Relaxed surfaces of Zr5Se4 (I4/m)

Miller indices refer to the conventional cell with roughly a = 10.5 Å, c = 3.7 Å. A slab's termination, or an adsorbate's site, needn't be the most stable one. Unless it was free, the lattice is the bulk crystal's, which may come from another functional.

A (110) slab (8 Se and 10 Zr atoms), relaxed in r2SCAN:
18
Lattice="3.6615 0 0 1.8308 7.395 0 0 0 27.2542" pbc="T T F"
Se 1.831 5.841 7.545
Zr 1.831 0.471 7.714
Se 3.662 2.405 8.336
Zr 3.662 4.932 9.436
Zr 3.662 0.01 9.957
Zr 1.831 2.452 10.422
Se 1.831 4.989 11.513
Zr 3.662 6.92 12.338
Se 3.662 1.595 12.357
Zr 3.662 0.475 14.916
Se 3.662 5.8 14.897
Se 1.831 2.406 15.741
Zr 1.831 4.943 16.832
Zr 3.662 7.385 17.297
Zr 3.662 2.463 17.818
Se 3.662 4.99 18.919
Zr 1.831 6.924 19.54
Se 1.831 1.554 19.71

A (121) slab (16 Se and 20 Zr atoms), relaxed in r2SCAN:
36
Lattice="7.6183 0 0 1.3199 9.1164 0 0 0 25.9865" pbc="T T F"
Se 5.194 1.208 7.313
Se 4.858 6.34 8.1
Zr 4.498 3.642 8.251
Zr 7.23 5.049 8.692
Zr 7.213 2.002 8.811
Zr 7.026 8.086 8.87
Se 1.911 3.435 8.957
Zr 2.396 6.084 9.383
Se 1.932 8.748 9.763
Se 5.616 3.249 10.55
Zr 5.234 5.97 10.869
Se 5.706 8.671 11.104
Zr 8.117 3.981 11.424
Zr 8.039 7.036 11.526
Zr 6.714 0.975 11.689
Se 2.777 5.431 12.004
Zr 3.217 8.141 12.244
Se 1.556 1.728 12.71
Se 6.502 5.31 13.277
Zr 6.161 8.014 13.742
Se 5.281 1.607 13.983
Zr 1.344 6.062 14.297
Zr 0.02 0.002 14.461
Zr 7.56 3.057 14.562
Se 3.672 7.483 14.883
Zr 2.825 1.068 15.117
Se 2.442 3.789 15.436
Se 7.446 7.407 16.223
Zr 5.662 0.954 16.604
Se 6.148 3.603 17.03
Zr 2.352 8.068 17.116
Zr 0.845 5.036 17.176
Zr 0.828 1.989 17.294
Zr 3.56 3.396 17.735
Se 3.2 0.698 17.887
Se 2.864 5.83 18.673

A (231) slab (20 Se and 25 Zr atoms), relaxed in r2SCAN:
45
Lattice="7.6183 0 0 2.1998 11.5602 0 0 0 25.7978" pbc="T T F"
Se 4.876 4.537 7.438
Zr 7.095 6.226 7.917
Se 7.396 10.984 7.983
Zr 4.485 1.977 8.294
Zr 7.222 3.418 8.386
Se 1.904 7.307 8.482
Zr 2.41 4.646 8.767
Se 1.913 1.966 9.032
Zr 7.222 0.543 9.259
Se 5.699 7.58 9.763
Zr 7.992 9.115 9.94
Zr 5.214 4.9 10.216
Se 5.605 2.182 10.617
Zr 8.027 6.095 10.627
Se 2.84 10.081 10.791
Zr 3.229 7.327 10.997
Zr 8.112 3.097 11.31
Se 2.772 4.652 11.467
Se 6.626 10.278 12.058
Zr 6.741 0.276 12.308
Zr 6.115 7.602 12.498
Se 6.468 4.861 12.729
Zr 8.938 8.828 12.899
Se 1.59 1.235 13.069
Zr 4.143 10.055 13.3
Zr 1.317 5.82 13.49
Se 3.632 7.379 13.74
Se 5.287 1.445 14.331
Zr 7.564 2.999 14.488
Zr 7.029 10.33 14.801
Se 7.418 7.575 15.007
Zr 0.031 0.001 15.171
Se 2.453 3.915 15.18
Zr 2.844 1.197 15.582
Zr 2.266 8.542 15.857
Se 4.559 10.077 16.035
Zr 8.455 5.553 16.539
Se 6.145 4.13 16.766
Zr 5.648 1.45 17.031
Se 8.354 10.35 17.316
Zr 0.836 2.679 17.411
Zr 3.573 4.119 17.504
Se 2.862 6.673 17.815
Zr 3.163 11.431 17.88
Se 3.182 1.56 18.36

A (101) slab (24 Se and 30 Zr atoms), relaxed in r2SCAN:
54
Lattice="7.6183 0 0 -0.8799 15.2111 0 0 0 25.3675" pbc="T T F"
Se 5.929 5.182 7.639
Se 5.31 12.796 7.655
Zr 6.628 15.15 7.679
Se 1.436 14.2 8.136
Se 2.033 6.441 8.299
Zr 6.504 2.726 8.621
Zr 6.033 10.441 8.746
Zr 4.524 7.19 8.871
Zr 3.872 14.953 8.973
Zr 1.836 1.059 9.803
Zr -0.234 5.766 9.769
Zr 1.459 8.541 9.76
Zr 6.749 13.296 9.944
Se 4.313 2.207 10.034
Se 3.87 9.683 9.958
Se 0.3 10.868 10.624
Se 0.616 3.324 10.687
Zr 6.327 8.42 10.944
Zr 6.703 0.834 10.968
Se 4.9 5.933 11.148
Se 4.343 13.578 11.247
Se 1.065 7.012 11.937
Zr 5.399 11.098 11.886
Zr 5.795 3.52 11.968
Se 0.552 14.666 11.955
Zr 3.592 8.151 12.224
Zr 3.959 0.609 12.266
Zr 0.946 1.946 13.144
Zr 0.579 9.488 13.101
Se 3.474 3.085 13.431
Zr 6.362 6.577 13.399
Se 3.107 10.642 13.413
Zr 5.878 14.21 13.482
Se 6.934 11.73 14.121
Se 7.256 4.163 14.219
Zr 5.83 1.677 14.424
Zr 5.454 9.263 14.399
Se 3.923 6.773 14.68
Se 3.358 14.44 14.743
Se 0.225 7.89 15.334
Se 0.668 0.414 15.41
Zr 4.528 12.012 15.423
Zr 3.079 1.556 15.607
Zr 4.772 4.331 15.598
Zr 2.703 9.038 15.564
Zr -0.214 10.355 16.395
Zr 0.015 2.907 16.497
Zr 5.244 14.867 16.622
Zr 5.653 7.371 16.746
Se 2.506 3.656 17.069
Se 2.222 11.108 17.232
Se 6.228 4.915 17.728
Zr 4.649 10.158 17.688
Se 5.967 12.512 17.712

A (411) slab (20 Se and 25 Zr atoms), relaxed in r2SCAN:
45
Lattice="9.2115 0 0 3.7536 10.4254 0 0 0 25.3831" pbc="T T F"
Se 1.044 2.153 7.301
Zr 7.63 2.44 7.856
Se 7.619 8.474 8.196
Zr 2.827 0.453 8.352
Se 5.026 2.111 8.464
Zr 9.017 0.032 8.561
Zr 9.753 10.001 9.037
Se 11.738 8.056 9.427
Se 8.241 4.424 9.567
Zr 5.236 8.059 9.553
Zr 5.541 4.502 9.832
Zr 10.03 2.44 10.199
Zr 6.969 2.048 10.619
Se 2.9 4.235 10.57
Se 5.606 10.361 10.768
Zr 3.923 1.723 10.993
Zr 12.181 9.924 11.493
Se 6.14 6.547 11.628
Se 9.446 10.122 11.68
Zr 3.367 6.686 11.78
Zr 7.931 4.485 12.314
Se 8.954 1.956 12.717
Zr 4.845 4.144 12.692
Se 9.948 6.332 12.666
Zr 1.76 3.803 13.069
Zr 6.324 1.602 13.604
Se 3.998 8.591 13.703
Se 3.55 1.741 13.755
Zr 10.474 8.789 13.89
Zr 5.767 6.565 14.391
Se 7.838 8.353 14.615
Se 6.79 4.052 14.813
Zr 2.721 6.24 14.765
Zr 8.872 5.848 15.184
Zr 4.149 3.786 15.551
Zr 4.455 0.229 15.83
Se 1.449 3.864 15.816
Se 7.164 0.232 15.956
Zr 3.691 8.712 16.346
Zr 9.885 8.256 16.822
Se 4.664 6.177 16.919
Zr 6.864 7.835 17.031
Se 5.825 10.24 17.187
Zr 11.272 5.848 17.527
Se 8.647 6.135 18.082

A (301) slab (20 Se and 25 Zr atoms), relaxed in r2SCAN:
45
Lattice="9.2115 0 0 3.2747 8.6097 0 0 0 26.0611" pbc="T T F"
Se 7.454 6.025 7.231
Se 2.482 4.908 7.363
Zr 1.322 2.577 7.874
Zr 4.258 2.871 8.032
Zr 4.916 5.834 7.96
Se 6.288 1.038 8.292
Zr 7.312 3.551 8.406
Se 4.291 8.526 8.377
Zr 7.019 8.473 8.367
Se 9.409 3.635 10.133
Zr 8.373 1.066 10.2
Zr 2.844 4.515 10.213
Se 5.608 4.546 10.174
Zr 2.194 1.505 10.472
Zr 5.232 1.874 10.768
Zr 4.722 7.13 10.766
Se 7.377 7.973 10.945
Se 11.184 7.038 10.981
Se 3.45 3.103 12.53
Se 7.306 2.069 12.575
Zr 9.914 2.976 12.761
Zr 9.456 8.169 12.818
Zr 0 0 13.031
Zr 3.031 0.441 13.243
Zr 2.573 5.633 13.3
Se 9.036 5.507 13.531
Se 5.18 6.541 13.486
Se 5.109 0.637 15.117
Se 1.302 1.572 15.08
Zr 7.764 1.479 15.295
Zr 7.254 6.736 15.293
Zr 10.293 7.104 15.589
Zr 9.642 4.095 15.848
Se 6.879 4.064 15.887
Se 3.077 4.975 15.928
Zr 4.113 7.543 15.861
Zr 5.467 0.137 17.694
Se 8.196 0.084 17.684
Zr 5.174 5.059 17.655
Se 6.198 7.572 17.769
Zr 8.228 5.739 18.03
Zr 7.57 2.776 18.101
Zr 11.164 6.032 18.187
Se 10.004 3.702 18.699
Se 5.032 2.585 18.83

A (141) slab (20 Se and 25 Zr atoms), relaxed in r2SCAN:
45
Lattice="9.2115 0 0 -3.7536 10.4254 0 0 0 24.2748" pbc="T T F"
Se 2.283 7.293 7.648
Zr -0.399 7.082 7.72
Se 0.848 2.201 7.836
Zr 2.013 4.589 7.773
Se 6.21 6.12 7.763
Se 5.1 1.084 7.913
Zr -0.964 4.3 8.021
Zr 5.153 3.723 8.523
Zr 7.618 1.417 8.625
Zr 1.764 9.283 9.55
Zr 4.135 6.628 9.671
Se 4.528 9.41 9.75
Se -0.831 8.461 9.962
Zr 1.106 6.275 10.06
Se 3.107 4.111 10.23
Se 6.908 3.233 10.436
Zr -1.969 5.99 10.388
Zr 0.458 3.294 10.509
Zr 7.762 0.893 11.684
Zr -2.902 8.7 11.805
Se 1.293 1.035 11.863
Se 5.122 0.052 12.029
Zr 3.275 8.353 12.137
Se 5.181 6.229 12.246
Se -0.201 5.247 12.412
Zr 0.24 8.007 12.47
Zr 2.541 5.389 12.591
Zr 0.633 2.987 13.766
Se 3.395 3.048 13.839
Zr 3.061 0.292 13.887
Se 7.196 2.171 14.045
Zr 9.197 0.007 14.215
Se -1.832 8.246 14.313
Se 2.022 7.297 14.525
Zr 2.414 10.079 14.604
Zr 4.785 7.424 14.725
Zr 2.685 4.865 15.65
Zr 5.15 2.558 15.752
Zr 2.056 1.982 16.254
Se 0.244 4.081 16.439
Se 5.203 5.197 16.362
Se 4.093 0.161 16.512
Zr 8.29 1.692 16.501
Se 4.267 9.414 16.627
Zr -2.263 9.625 16.555

A (211) slab (32 Se and 40 Zr atoms), relaxed in r2SCAN:
72
Lattice="9.2115 0 0 2.1831 15.0793 0 0 0 26.6779" pbc="T T F"
Zr 7.446 14.038 7.741
Zr 10.222 14.451 7.685
Zr 4.139 13.618 8.11
Se 3.179 0.788 8.313
Se 5.113 4.332 8.514
Se 6.028 11.722 8.48
Se 4.068 8.064 8.608
Se 9.193 9.049 8.938
Zr 5.6 1.739 8.994
Se 8.308 1.666 9.086
Zr 6.477 9.134 9.096
Zr 8.637 11.705 9.247
Se 0.832 5.324 9.321
Zr 7.564 4.329 9.442
Se 1.976 12.581 9.415
Zr 2.024 7.577 10.308
Zr 5.11 6.37 10.354
Zr 6.186 14.037 10.4
Zr 9.226 14.522 10.443
Zr 3.016 14.994 10.417
Zr 8.176 7 10.519
Se 5.093 1.275 11.56
Se 6.141 8.667 11.632
Zr 8.798 9.676 11.669
Zr 7.722 2.199 11.766
Se 7.94 12.34 11.822
Se 1.259 2.193 11.946
Se 6.849 4.841 11.947
Se 2.348 9.715 11.91
Zr 9.639 4.836 12.072
Se 3.085 5.731 12.124
Zr 10.702 12.353 12.133
Se 4.116 13.207 12.258
Zr 2.982 0.47 13.152
Zr 1.117 7.547 13.332
Zr 4.091 8.028 13.3
Zr 11.369 15.072 13.346
Zr 8.395 14.591 13.378
Zr 7.322 7.069 13.526
Se 8.37 9.412 14.42
Zr 1.784 10.266 14.545
Se 7.218 1.808 14.554
Zr 0.664 2.703 14.606
Se 3.454 2.699 14.731
Se 9.044 5.346 14.732
Se 10.138 12.904 14.768
Zr 2.581 5.341 14.912
Se 4.546 10.279 14.856
Zr 3.688 12.943 15.009
Se 6.346 13.952 15.046
Se 5.211 6.265 15.118
Zr 2.127 0.539 16.158
Zr 3.26 8.097 16.235
Zr 5.193 1.169 16.324
Zr 9.47 7.625 16.261
Zr 6.3 8.582 16.278
Zr 10.463 15.042 16.37
Zr 2.739 3.211 17.236
Se 10.51 10.038 17.262
Se 9.471 2.216 17.357
Zr 3.85 10.914 17.431
Se 1.995 5.874 17.592
Zr 6.009 13.485 17.582
Zr 4.703 5.8 17.684
Se 3.293 13.571 17.74
Se 8.418 14.555 18.07
Se 5.19 3.208 18.164
Se 6.458 10.898 18.198
Se 7.124 6.751 18.365
Zr 8.347 9.001 18.568
Zr 5.04 8.581 18.937
Zr 2.265 8.168 18.992

A (210) slab (20 Se and 25 Zr atoms), relaxed in r2SCAN:
45
Lattice="3.6615 0 0 0 23.3851 0 0 0 29.2671" pbc="T T F"
Zr 0 21.039 7.711
Se 1.831 23.064 7.859
Se 1.831 19.053 8.144
Zr 0 0.162 9.86
Zr 1.831 13.895 9.976
Se 0 15.947 9.963
Zr 1.831 21.228 10.038
Zr 0 18.718 10.223
Se 0 11.89 10.405
Se 1.831 0.096 11.893
Zr 1.831 16.631 11.926
Zr 0 14.132 12.214
Se 1.831 19.361 12.202
Se 1.831 8.787 12.342
Zr 0 6.725 12.412
Zr 1.831 11.547 12.468
Zr 0 21.461 12.461
Se 1.831 4.731 12.883
Se 0 16.373 14.023
Zr 0 9.565 14.288
Se 0 12.294 14.4
Zr 1.831 7.016 14.634
Zr 1.831 14.389 14.615
Zr 1.831 23.028 14.652
Se 0 1.737 14.868
Zr 0 4.466 14.979
Se 0 21.043 15.244
Se 1.831 9.3 16.385
Zr 1.831 2.484 16.799
Zr 0 15.955 16.806
Se 1.831 5.244 16.925
Zr 0 7.306 16.855
Se 1.831 18.056 17.065
Zr 0 23.285 17.053
Zr 1.831 20.786 17.341
Se 1.831 13.935 17.374
Se 0 2.141 18.863
Zr 0 18.699 19.044
Zr 1.831 16.189 19.229
Zr 1.831 0.136 19.292
Se 0 21.469 19.304
Zr 0 13.869 19.407
Se 1.831 18.364 21.123
Se 1.831 14.352 21.408
Zr 0 16.377 21.557

A (120) slab (20 Se and 25 Zr atoms), relaxed in r2SCAN:
45
Lattice="3.6615 0 0 0 23.3851 0 0 0 29.9166" pbc="T T F"
Se 0 22.486 7.584
Zr 1.831 1.031 8.272
Zr 1.831 21.269 9.208
Se 0 2.689 9.462
Se 1.831 6.213 9.782
Zr 0 23.295 10.326
Zr 0 8.095 10.572
Se 0 20.506 11.096
Zr 0 4.748 11.294
Zr 1.831 2.06 11.459
Se 1.831 9.771 11.745
Se 0 13.375 12.161
Zr 1.831 6.966 12.549
Zr 1.831 22.068 12.509
Zr 1.831 15.219 13.045
Se 0 0.676 13.091
Se 1.831 4.178 13.286
Zr 1.831 11.834 13.61
Zr 0 9.186 13.74
Se 0 16.847 14.298
Se 1.831 20.312 14.628
Zr 0 5.771 14.676
Zr 0 14.031 14.958
Zr 0 22.292 15.241
Se 1.831 7.75 15.289
Se 0 11.215 15.619
Zr 0 18.876 16.176
Zr 1.831 16.228 16.307
Se 1.831 0.499 16.631
Se 0 4.001 16.825
Zr 1.831 12.843 16.872
Zr 1.831 5.994 17.407
Zr 1.831 21.096 17.368
Se 0 14.687 17.756
Se 1.831 18.291 18.171
Zr 1.831 2.617 18.458
Zr 0 23.314 18.623
Se 0 7.556 18.82
Zr 0 19.967 19.345
Zr 0 4.767 19.591
Se 1.831 21.849 20.134
Se 0 1.988 20.455
Zr 1.831 6.793 20.708
Zr 1.831 3.646 21.645
Se 0 5.577 22.332
